Relaxed structures from a DFT study of interstitial H next to interstitial O in SiO2 (P3221)

They can include metastable forms, forms that only their symmetry keeps from distorting, and reference structures, such as a clean host or a free molecule. Many lattices were held, and may come from another functional. Learned potentials proposed many of the starting structures, and made any amorphous part.

A supercell with the defect (1 H, 49 O and 24 Si atoms, charge -1), relaxed in r2SCAN:
74
Lattice="0 -8.5203 -5.416 0 8.5203 -5.416 9.8384 0 -5.416" pbc="T T T"
O 8.098 0.655 -13.824
O 6.314 -1.199 -13.204
O 8.645 3.143 -13.202
Si 9.62 -4.262 -12.657
Si 7.213 0.016 -12.637
Si 9.634 4.266 -12.616
O 8.7 -3.032 -12.109
O 6.194 1.115 -12.041
O 8.74 5.415 -11.93
O 3.248 -0.698 -11.568
O 8.185 -0.55 -11.464
O 5.691 3.637 -11.466
Si 3.771 -2.048 -10.886
Si 8.699 -1.977 -10.89
Si 6.174 2.221 -10.859
Si 8.713 6.537 -10.774
O 7.679 2.383 -10.315
O 5.226 -1.792 -10.219
O 7.598 -5.927 -10.13
O 2.539 1.345 -9.751
O 2.789 -2.56 -9.709
O 7.706 -2.488 -9.72
O 5.234 1.708 -9.663
O 0.251 1.901 -9.6
O 7.692 6.042 -9.63
Si 6.259 -2.233 -9.053
Si 8.694 2.029 -9.113
Si 8.642 -6.451 -9.01
Si 1.385 -2.257 -8.978
Si 6.241 6.228 -8.968
Si 3.808 1.717 -8.887
O 5.715 4.823 -8.391
O 5.766 -3.587 -8.337
O 8.258 0.679 -8.348
O 0.896 -3.606 -8.243
O 8.668 3.299 -8.131
O 3.77 3.087 -7.989
O 3.872 -5.301 -7.95
O 1.579 -1.088 -7.887
O 6.39 -1.095 -7.917
O 3.806 0.49 -7.809
Si 4.71 4.185 -7.291
Si 4.79 -4.211 -7.207
Si 7.314 0.024 -7.218
Si 2.463 -0.015 -7.073
O 1.354 -7.355 -6.556
O 3.89 -3.013 -6.568
O 6.37 1.139 -6.559
O 1.463 1.183 -6.641
O 3.81 5.345 -6.627
O 5.61 3.579 -6.093
O 0.782 3.658 -6.075
O 0.409 -5.055 -6.041
O 8.221 -0.609 -6.039
H 2.406 -4.34 -5.818
O 3.04 -0.669 -5.715
Si 1.332 2.275 -5.461
O 2.692 -5.137 -5.371
Si 6.197 2.249 -5.407
Si 1.443 -6.257 -5.298
Si 3.753 -2.032 -5.277
O 0.342 -1.812 -4.846
O 2.771 2.541 -4.793
O 5.222 -1.758 -4.688
O 0.321 6.743 -4.685
O 5.189 1.701 -4.273
O 0.32 1.754 -4.316
O 2.776 -2.625 -4.133
Si 1.286 -2.268 -3.604
Si 3.754 2.032 -3.616
O 0.686 -3.614 -2.961
O 3.219 0.681 -2.94
O 1.332 -1.093 -2.501
Si 2.269 0.036 -1.794

A supercell with the defect (1 H, 49 O and 24 Si atoms, charge -1), relaxed in HSE06:
74
Lattice="0 -8.5203 -5.416 0 8.5203 -5.416 9.8384 0 -5.416" pbc="T T T"
O 8.099 0.667 -13.82
O 6.326 -1.193 -13.212
O 8.659 3.148 -13.211
Si 9.629 -4.261 -12.657
Si 7.222 0.016 -12.64
Si 9.643 4.265 -12.615
O 8.711 -3.043 -12.093
O 6.204 1.103 -12.03
O 8.75 5.401 -11.917
O 3.257 -0.704 -11.57
O 8.196 -0.558 -11.478
O 5.695 3.623 -11.475
Si 3.766 -2.054 -10.885
Si 8.698 -1.978 -10.889
Si 6.165 2.212 -10.857
Si 8.707 6.529 -10.774
O 7.658 2.382 -10.294
O 5.21 -1.8 -10.204
O 7.582 -5.919 -10.118
O 2.77 -2.559 -9.724
O 7.694 -2.478 -9.729
O 2.515 1.343 -9.731
O 5.207 1.706 -9.679
O 0.234 1.903 -9.624
O 7.674 6.039 -9.644
Si 6.257 -2.226 -9.051
Si 8.687 2.038 -9.108
Si 8.638 -6.445 -9.013
Si 1.378 -2.249 -8.979
Si 6.235 6.233 -8.97
Si 3.794 1.727 -8.889
O 5.712 4.834 -8.385
O 5.78 -3.573 -8.32
O 8.26 0.696 -8.331
O 0.896 -3.591 -8.237
O 8.676 3.312 -8.136
O 3.885 -5.286 -7.963
O 3.771 3.099 -8
O 1.59 -1.079 -7.899
O 6.392 -1.078 -7.93
O 3.802 0.51 -7.803
Si 4.712 4.186 -7.294
Si 4.802 -4.211 -7.207
Si 7.318 0.024 -7.217
Si 2.466 -0.012 -7.077
O 1.363 -7.369 -6.55
O 3.901 -3.025 -6.559
O 1.465 1.173 -6.629
O 3.817 5.339 -6.619
O 6.378 1.128 -6.542
O 0.43 -5.066 -6.061
O 8.222 -0.627 -6.052
O 0.792 3.648 -6.086
O 5.613 3.567 -6.109
H 2.427 -4.365 -5.821
O 3.044 -0.68 -5.73
Si 1.326 2.269 -5.459
O 2.7 -5.163 -5.375
Si 6.193 2.247 -5.407
Si 1.441 -6.267 -5.302
Si 3.75 -2.039 -5.28
O 0.331 -1.806 -4.831
O 2.754 2.537 -4.777
O 5.207 -1.755 -4.676
O 0.303 6.747 -4.671
O 5.176 1.706 -4.283
O 0.301 1.759 -4.326
O 2.764 -2.633 -4.15
Si 1.286 -2.263 -3.605
Si 3.753 2.039 -3.614
O 0.69 -3.601 -2.951
O 3.233 0.694 -2.923
O 1.355 -1.088 -2.509
Si 2.283 0.035 -1.792

A supercell with the defect (1 H, 49 O and 24 Si atoms, charge -1), relaxed in PBEsol:
74
Lattice="0 -8.5203 -5.416 0 8.5203 -5.416 9.8384 0 -5.416" pbc="T T T"
O 8.074 0.651 -13.888
O 6.269 -1.186 -13.237
O 8.596 3.137 -13.191
Si 7.213 0.01 -12.67
Si 9.787 -4.291 -12.624
Si 9.596 4.277 -12.63
O 8.794 -3.13 -12.036
O 6.262 1.142 -12.017
O 8.708 5.468 -11.991
O 3.341 -0.599 -11.61
O 8.21 -0.595 -11.535
O 5.729 3.675 -11.491
Si 3.789 -1.982 -10.923
Si 8.72 -1.995 -10.887
Si 6.169 2.254 -10.83
Si 8.681 6.561 -10.793
O 2.934 3.126 -10.353
O 5.263 -1.766 -10.272
O 7.636 2.481 -10.173
O 7.532 -5.853 -10.145
O 2.796 -2.484 -9.746
O 7.718 -2.486 -9.703
O 2.352 1.076 -9.719
O 5.132 1.734 -9.722
O 7.679 6.018 -9.637
Si 6.244 -2.247 -9.072
Si 8.704 1.993 -9.053
Si 8.574 -6.42 -9.039
Si 1.371 -2.211 -9.027
Si 3.638 1.837 -9.031
Si 6.206 6.225 -9.003
O 0.867 -3.607 -8.376
O 5.712 -3.633 -8.426
O 8.236 0.581 -8.404
O 5.668 4.81 -8.435
O 3.657 3.125 -7.951
O 3.854 -5.401 -7.895
O 1.537 -1.09 -7.879
O 6.322 -1.141 -7.885
O 3.783 0.613 -7.857
O 8.809 3.135 -7.915
Si 4.643 4.212 -7.31
Si 4.78 -4.245 -7.244
Si 2.456 0.04 -7.152
Si 7.259 0.014 -7.24
O 1.418 1.211 -6.679
O 3.769 5.423 -6.685
O 1.392 -7.308 -6.64
O 3.847 -3.064 -6.617
O 6.356 1.206 -6.644
O 0.852 -4.917 -6.055
O 5.553 3.641 -6.094
O 0.73 3.693 -6.059
O 8.147 -0.571 -6.012
O 3.03 -0.655 -5.782
Si 1.3 2.291 -5.481
Si 6.151 2.285 -5.459
Si 3.728 -2.032 -5.365
Si 1.473 -6.329 -5.28
O 0.345 -1.739 -4.818
O 2.739 2.603 -4.806
H 2.82 -4.432 -4.746
O 5.194 -1.758 -4.741
O 0.306 6.808 -4.739
O 0.156 -6.523 -4.297
O 0.298 1.719 -4.34
O 5.159 1.679 -4.33
O 2.748 -2.717 -4.23
Si 3.726 2.014 -3.662
Si 1.28 -2.292 -3.615
O 3.179 0.619 -3.071
O 0.671 -3.661 -3.007
O 1.376 -1.168 -2.456
Si 2.296 0.034 -1.84

A supercell with the defect (1 H, 49 O and 24 Si atoms, charge -1), relaxed in RPBE:
74
Lattice="0 -8.5203 -5.416 0 8.5203 -5.416 9.8384 0 -5.416" pbc="T T T"
O 8.094 0.619 -13.852
O 6.284 -1.218 -13.177
O 8.621 3.124 -13.185
Si 9.608 -4.27 -12.647
Si 7.199 0.015 -12.636
Si 9.617 4.271 -12.62
O 8.674 -3.017 -12.135
O 6.169 1.138 -12.064
O 8.7 5.448 -11.98
O 3.259 -0.675 -11.568
O 8.184 -0.521 -11.44
O 5.695 3.676 -11.434
Si 3.776 -2.041 -10.888
Si 8.705 -1.971 -10.89
Si 6.19 2.237 -10.856
Si 8.714 6.55 -10.785
O 7.721 2.405 -10.343
O 7.638 -5.908 -10.165
O 5.258 -1.777 -10.247
O 2.569 1.296 -9.791
O 2.822 -2.56 -9.672
O 7.737 -2.51 -9.692
O 5.282 1.694 -9.63
O 0.283 1.868 -9.576
O 7.719 6.019 -9.612
Si 6.263 -2.254 -9.052
Si 8.704 2.005 -9.109
Si 8.65 -6.466 -9.014
Si 1.379 -2.27 -8.982
Si 6.243 6.226 -8.978
Si 3.822 1.689 -8.888
O 5.752 -3.637 -8.374
O 8.254 0.616 -8.394
O 5.69 4.801 -8.438
O 0.881 -3.651 -8.284
O 8.632 3.248 -8.074
O 3.744 3.055 -7.96
O 3.836 -5.329 -7.911
O 1.513 -1.103 -7.859
O 6.358 -1.135 -7.874
O 3.81 0.432 -7.82
Si 4.694 4.184 -7.297
Si 4.772 -4.213 -7.202
Si 7.298 0.019 -7.222
Si 2.434 -0.015 -7.078
O 1.434 1.215 -6.677
O 1.336 -7.319 -6.596
O 3.871 -2.98 -6.592
O 6.346 1.173 -6.607
O 3.767 5.347 -6.643
O 5.627 3.632 -6.078
O 0.419 -5.008 -5.991
O 8.212 -0.561 -6.003
O 0.764 3.703 -6.036
H 2.406 -4.302 -5.719
O 3.009 -0.632 -5.684
Si 1.338 2.296 -5.462
Si 6.211 2.271 -5.42
Si 1.46 -6.253 -5.293
O 2.719 -5.123 -5.323
Si 3.761 -2 -5.278
O 0.372 -1.802 -4.872
O 2.805 2.573 -4.825
O 5.258 -1.708 -4.725
O 0.352 6.756 -4.731
O 0.359 1.738 -4.284
O 5.222 1.697 -4.259
O 2.815 -2.618 -4.099
Si 1.293 -2.273 -3.602
Si 3.762 2.024 -3.624
O 0.697 -3.65 -2.985
O 3.216 0.643 -2.984
O 1.287 -1.104 -2.472
Si 2.257 0.04 -1.804
